Relaxed point defects in MoTe2O7 (P-1)

Each is one defect in a periodic cell, named by the atoms that it adds and removes. Nearby atoms may have rearranged, and its site needn't be the most stable one. Unless it was free, the lattice is the bulk crystal's, which may come from another functional.

One interstitial Co atom (CoMo6O42Te12, charge +3), loosely relaxed in r2SCAN+rVV10:
61
Lattice="-4.7264 8.1964 -0.3852 -3.8438 -3.4108 -8.3871 -4.2231 -4.1009 7.9797" pbc="T T T"
O -8.552 3.969 -7.935
Te -7.56 2.127 -6.837
O -5.28 1.505 -6.287
O -7.262 3.57 -5.606
O -3.837 -2.164 -5.548
O -7.587 0.835 -5.351
Te -4.957 0.121 -4.637
Te -7.411 -3.099 -4.308
Te -7.609 4.766 -4.195
O -9.841 1.659 -3.731
O -5.343 4.148 -3.698
O -4.785 -3.802 -3.598
O -8.529 -0.792 -3.397
O -5.701 1.412 -3.45
O -4.231 -0.878 -3.031
O -7.616 3.394 -2.781
O -7.091 -4.482 -2.664
Te -9.544 3.103 -2.5
Te -5.074 2.669 -2.175
O -10.731 -0.522 -1.784
Mo -9.035 -0.622 -1.704
O -6.503 -0.766 -1.354
O -8.556 1.256 -1.397
Mo -5.12 6.902 -1.409
Mo -4.804 -1.016 -1.281
O -4.742 5.245 -1.18
O -2.096 -1.211 -1.112
O -4.232 1.061 -1.145
O -4.613 -2.713 -1.018
O -8.755 -2.321 -1.012
O -7.842 -4.751 0.037
O -8.536 3.395 0.25
O -8.685 -0.336 0.372
O -10.599 1.64 0.418
Mo -8.155 1.736 0.463
O -3.908 3.141 0.456
O -4.286 -0.623 0.585
O -6.453 1.656 0.555
Mo -7.57 -6.448 0.736
Mo -3.712 1.446 0.727
O -2.013 1.201 0.808
Te -7.896 -2.012 0.885
Te -3.446 -2.241 1.623
O -5.642 5.234 1.834
O -5.229 -2.532 2.319
O -8.648 1.625 2.313
O -4.297 1.312 2.471
O -7.315 -0.711 2.551
O -7.919 4.482 2.756
O -2.823 -0.978 2.895
O -7.442 -3.305 3.087
Te -5.639 3.864 3.256
Te -4.935 -4.343 3.597
Co -6.377 -1.83 3.709
Te -7.829 0.679 3.816
O -5.307 -0.36 4.338
O -8.854 2.901 4.721
O -5.439 -2.95 4.865
O -7.521 -1.129 5.099
Te -4.86 -1.651 6.527
O -4.077 -3.329 7.043

One interstitial Co atom (CoMo6O42Te12, charge +1, atomic moments summing to 2.1 μB), loosely relaxed in r2SCAN+rVV10:
61
Lattice="-4.7264 8.1964 -0.3852 -3.8438 -3.4108 -8.3871 -4.2231 -4.1009 7.9797" pbc="T T T"
O -8.575 3.978 -7.985
Te -7.679 2.218 -6.936
O -5.324 1.483 -6.27
O -3.85 -2.297 -5.573
O -7.269 3.553 -5.628
O -7.551 0.898 -5.388
Te -5.098 0.088 -4.685
Te -7.721 4.821 -4.306
Te -7.018 -3.198 -4.137
O -9.849 1.692 -3.727
O -5.401 4.071 -3.674
O -4.816 -3.841 -3.554
O -8.405 -0.589 -3.43
O -5.559 1.433 -3.44
O -4.181 -0.869 -3.094
O -7.596 3.366 -2.847
O -7.055 -4.584 -2.721
Te -9.373 2.914 -2.331
Te -5.154 2.767 -2.126
O -10.683 -0.624 -1.835
Mo -8.982 -0.771 -1.685
Mo -5.239 7.036 -1.463
O -8.669 -2.454 -1.408
O -6.382 -0.768 -1.384
O -8.504 1.278 -1.399
Mo -4.679 -0.966 -1.305
O -4.965 5.343 -1.221
O -2.221 -0.985 -1.127
O -4.17 1.096 -1.114
O -4.444 -2.649 -0.979
O -8.33 3.251 0.231
O -7.748 -4.63 0.272
O -8.675 -0.455 0.274
O -10.58 1.656 0.327
O -4.017 3.148 0.475
Mo -7.572 -6.312 0.644
O -4.23 -0.573 0.63
Mo -8.257 1.566 0.61
Mo -3.632 1.479 0.724
O -6.552 1.263 0.934
O -1.924 1.365 0.854
Te -7.763 -2.131 1.265
Te -3.352 -2.303 1.594
O -5.663 5.227 1.876
O -5.193 -2.564 2.087
O -8.835 1.535 2.375
Co -5.843 0.219 2.517
O -4.199 1.312 2.489
O -7.484 -0.849 2.665
O -7.549 -3.489 2.835
O -2.735 -0.975 2.849
O -7.994 4.551 2.77
Te -5.5 3.799 3.387
Te -5.099 -4.105 3.491
Te -7.87 0.721 4.023
O -5.049 -0.253 4.358
O -8.997 3.064 4.716
O -5.629 -2.845 4.803
O -7.582 -0.821 5.408
Te -5.053 -1.576 6.104
O -4.198 -3.198 7.051

One interstitial Co atom (CoMo6O42Te12, charge -1, atomic moments summing to 2 μB), loosely relaxed in r2SCAN+rVV10:
61
Lattice="-4.7264 8.1964 -0.3852 -3.8438 -3.4108 -8.3871 -4.2231 -4.1009 7.9797" pbc="T T T"
O -8.708 3.88 -7.908
Te -7.721 2.234 -6.96
O -5.231 1.594 -6.24
O -3.917 -2.297 -5.567
O -7.516 0.822 -5.463
O -7.422 3.458 -5.511
Te -5.049 0.152 -4.702
Te -7.797 4.852 -4.283
Te -7.221 -3.143 -4.192
O -9.773 1.533 -3.881
O -5.345 4.147 -3.608
O -4.882 -3.797 -3.547
O -8.374 -0.703 -3.472
O -5.538 1.493 -3.448
O -4.206 -0.904 -3.123
O -7.14 -4.693 -2.851
O -7.67 3.499 -2.733
Te -9.496 2.878 -2.455
Te -5.108 2.785 -2.083
O -10.548 -0.691 -1.732
Mo -8.837 -0.748 -1.674
O -6.431 -0.5 -1.464
Mo -5.257 6.999 -1.472
O -8.561 1.313 -1.382
O -8.442 -2.419 -1.305
Mo -4.745 -0.845 -1.32
O -2.251 -1.129 -1.18
O -4.885 5.335 -1.156
O -4.16 1.127 -1.128
O -4.831 -2.579 -0.883
Co -5.619 -4.035 -0.153
O -7.357 -4.675 0.294
O -8.501 -0.41 0.33
O -10.659 1.252 0.487
O -4.026 3.103 0.463
O -4.195 -0.542 0.598
Mo -8.222 1.609 0.58
O -9.004 3.343 0.554
Mo -7.558 -6.433 0.658
O -6.527 1.785 0.688
Mo -3.638 1.441 0.782
O -1.914 1.391 0.845
Te -7.663 -1.993 1.347
Te -3.366 -2.303 1.634
O -5.671 5.095 1.766
O -5.177 -2.531 2.191
O -4.169 1.318 2.542
O -8.728 1.62 2.487
O -7.292 -0.696 2.699
O -7.951 4.553 2.802
O -7.495 -3.423 2.896
O -2.787 -0.959 2.856
Te -5.448 3.631 3.266
Te -5.026 -4.209 3.436
Te -7.819 0.664 3.932
O -5.213 -0.216 4.491
O -8.939 3.007 4.749
O -5.598 -2.959 4.828
O -7.546 -0.875 5.447
Te -5.132 -1.577 6.018
O -4.192 -3.316 7.12

One interstitial Co atom (CoMo6O42Te12, atomic moments summing to 0.9 μB), loosely relaxed in r2SCAN+rVV10:
61
Lattice="-4.7264 8.1964 -0.3852 -3.8438 -3.4108 -8.3871 -4.2231 -4.1009 7.9797" pbc="T T T"
O -8.568 3.981 -7.951
Te -7.671 2.224 -6.944
O -5.281 1.494 -6.271
O -3.829 -2.299 -5.583
O -7.236 3.55 -5.629
O -7.531 0.887 -5.404
Te -5.075 0.122 -4.715
Te -7.734 4.834 -4.33
Te -7.017 -3.247 -4.146
O -9.819 1.711 -3.768
O -5.278 4.139 -3.657
O -4.817 -3.826 -3.576
O -8.422 -0.603 -3.466
O -5.474 1.474 -3.464
O -4.162 -0.867 -3.096
O -7.552 3.378 -2.882
O -7.087 -4.611 -2.734
Te -9.287 2.846 -2.315
Te -5.065 2.829 -2.162
O -10.672 -0.556 -1.836
Mo -8.975 -0.757 -1.697
O -8.704 -2.464 -1.485
O -8.424 1.26 -1.48
O -6.391 -0.791 -1.428
Mo -5.264 7.062 -1.431
Mo -4.686 -0.97 -1.321
O -4.929 5.376 -1.192
O -2.249 -1.005 -1.084
O -4.175 1.074 -1.095
O -4.447 -2.652 -0.976
O -8.229 3.243 0.195
O -7.77 -4.635 0.259
O -8.707 -0.467 0.253
O -10.549 1.682 0.31
O -4.121 3.122 0.489
Mo -7.56 -6.303 0.627
O -4.265 -0.61 0.636
Mo -8.327 1.574 0.661
Mo -3.735 1.449 0.762
O -2.026 1.372 0.943
O -6.598 1.103 1.056
Te -7.707 -2.103 1.25
Te -3.378 -2.329 1.561
O -5.649 5.242 1.867
O -5.21 -2.65 2.026
O -4.378 1.291 2.513
O -8.776 1.632 2.501
Co -5.984 0.252 2.622
O -7.448 -0.92 2.68
O -7.514 -3.537 2.787
O -2.758 -0.979 2.81
O -8.017 4.573 2.785
Te -5.485 3.79 3.366
Te -5.115 -4.135 3.478
Te -7.773 0.929 4.114
O -5.064 -0.342 4.303
O -5.671 -2.872 4.789
O -9.029 3.107 4.757
O -7.479 -0.789 5.455
Te -5.123 -1.557 6.047
O -4.248 -3.21 7.08

One interstitial Co atom (CoMo6O42Te12, charge +2, atomic moments summing to 2.9 μB), loosely relaxed in r2SCAN+rVV10:
61
Lattice="-4.7264 8.1964 -0.3852 -3.8438 -3.4108 -8.3871 -4.2231 -4.1009 7.9797" pbc="T T T"
O -8.554 3.981 -7.941
Te -7.564 2.14 -6.851
O -5.334 1.496 -6.315
O -7.247 3.575 -5.613
O -3.883 -2.212 -5.549
O -7.585 0.861 -5.346
Te -5.016 0.1 -4.663
Te -7.359 -3.075 -4.284
Te -7.629 4.782 -4.216
O -9.854 1.647 -3.721
O -5.391 4.192 -3.667
O -4.789 -3.835 -3.601
O -5.646 1.457 -3.476
O -8.492 -0.758 -3.398
O -4.238 -0.863 -3.046
O -7.625 3.39 -2.805
O -7.041 -4.47 -2.634
Te -9.538 3.082 -2.481
Te -5.135 2.709 -2.134
O -10.722 -0.547 -1.788
Mo -9.023 -0.648 -1.699
O -6.498 -0.769 -1.367
O -8.55 1.241 -1.39
Mo -5.107 6.927 -1.429
Mo -4.798 -1.004 -1.295
O -2.082 -1.144 -1.163
O -4.264 1.074 -1.133
O -4.791 5.263 -1.145
O -4.583 -2.703 -1.042
O -8.74 -2.334 -1.029
O -7.857 -4.741 0.059
O -8.47 3.372 0.202
O -8.712 -0.35 0.361
O -10.603 1.666 0.434
Mo -8.154 1.707 0.485
O -3.948 3.138 0.48
O -4.266 -0.636 0.573
O -6.453 1.583 0.603
Mo -7.576 -6.427 0.732
Mo -3.731 1.44 0.736
O -2.03 1.207 0.808
Te -7.907 -2.017 0.947
Te -3.394 -2.273 1.577
O -5.633 5.24 1.859
O -5.159 -2.657 2.185
O -8.678 1.645 2.316
O -4.292 1.301 2.486
O -7.434 -0.702 2.551
O -7.867 4.442 2.723
O -2.884 -1.019 2.916
O -7.511 -3.399 2.957
Te -5.626 3.85 3.271
Te -4.9 -4.331 3.566
Co -6.377 -1.83 3.71
Te -7.856 0.67 3.854
O -5.245 -0.261 4.462
O -8.806 2.888 4.72
O -5.322 -2.961 4.869
O -7.595 -1.004 5.237
Te -4.847 -1.645 6.473
O -4.045 -3.313 7.058

One interstitial Co atom (CoMo6O42Te12, charge +4, atomic moments summing to 1 μB), loosely relaxed in r2SCAN+rVV10:
61
Lattice="-4.7264 8.1964 -0.3852 -3.8438 -3.4108 -8.3871 -4.2231 -4.1009 7.9797" pbc="T T T"
O -8.554 3.972 -7.933
Te -7.553 2.13 -6.833
O -5.251 1.493 -6.286
O -3.846 -2.15 -5.555
O -7.262 3.575 -5.604
O -7.583 0.833 -5.351
Te -4.971 0.142 -4.617
Te -7.403 -3.119 -4.329
Te -7.608 4.767 -4.186
O -9.84 1.651 -3.732
O -5.337 4.149 -3.684
O -4.789 -3.805 -3.597
O -8.527 -0.814 -3.392
O -5.717 1.429 -3.443
O -4.241 -0.868 -3.029
O -7.624 3.393 -2.777
O -7.124 -4.466 -2.663
Te -9.551 3.095 -2.501
Te -5.076 2.675 -2.16
O -10.723 -0.511 -1.788
Mo -9.029 -0.603 -1.713
O -8.553 1.252 -1.398
Mo -5.124 6.916 -1.416
Mo -4.809 -1.019 -1.278
O -6.512 -0.785 -1.344
O -4.734 5.261 -1.201
O -2.098 -1.207 -1.115
O -4.247 1.062 -1.143
O -4.604 -2.713 -1.014
O -8.757 -2.348 -1.009
O -7.839 -4.726 0.039
O -8.534 3.375 0.26
O -8.668 -0.354 0.372
O -10.605 1.63 0.433
Mo -8.141 1.72 0.471
O -3.922 3.147 0.453
O -4.278 -0.625 0.585
O -6.441 1.651 0.555
Mo -7.572 -6.471 0.746
Mo -3.716 1.454 0.72
Te -7.9 -2.06 0.799
O -2.011 1.223 0.788
Te -3.452 -2.242 1.604
O -5.634 5.237 1.83
O -5.248 -2.531 2.302
O -8.63 1.616 2.325
O -4.287 1.306 2.469
O -7.296 -0.712 2.597
O -7.924 4.482 2.741
O -2.811 -0.994 2.886
O -7.426 -3.276 3.134
Te -5.643 3.865 3.244
Te -4.928 -4.364 3.569
Co -6.377 -1.831 3.71
Te -7.831 0.7 3.85
O -5.329 -0.386 4.285
O -8.858 2.914 4.71
O -5.459 -2.95 4.822
O -7.506 -1.131 5.117
Te -4.854 -1.603 6.62
O -4.088 -3.31 7.046
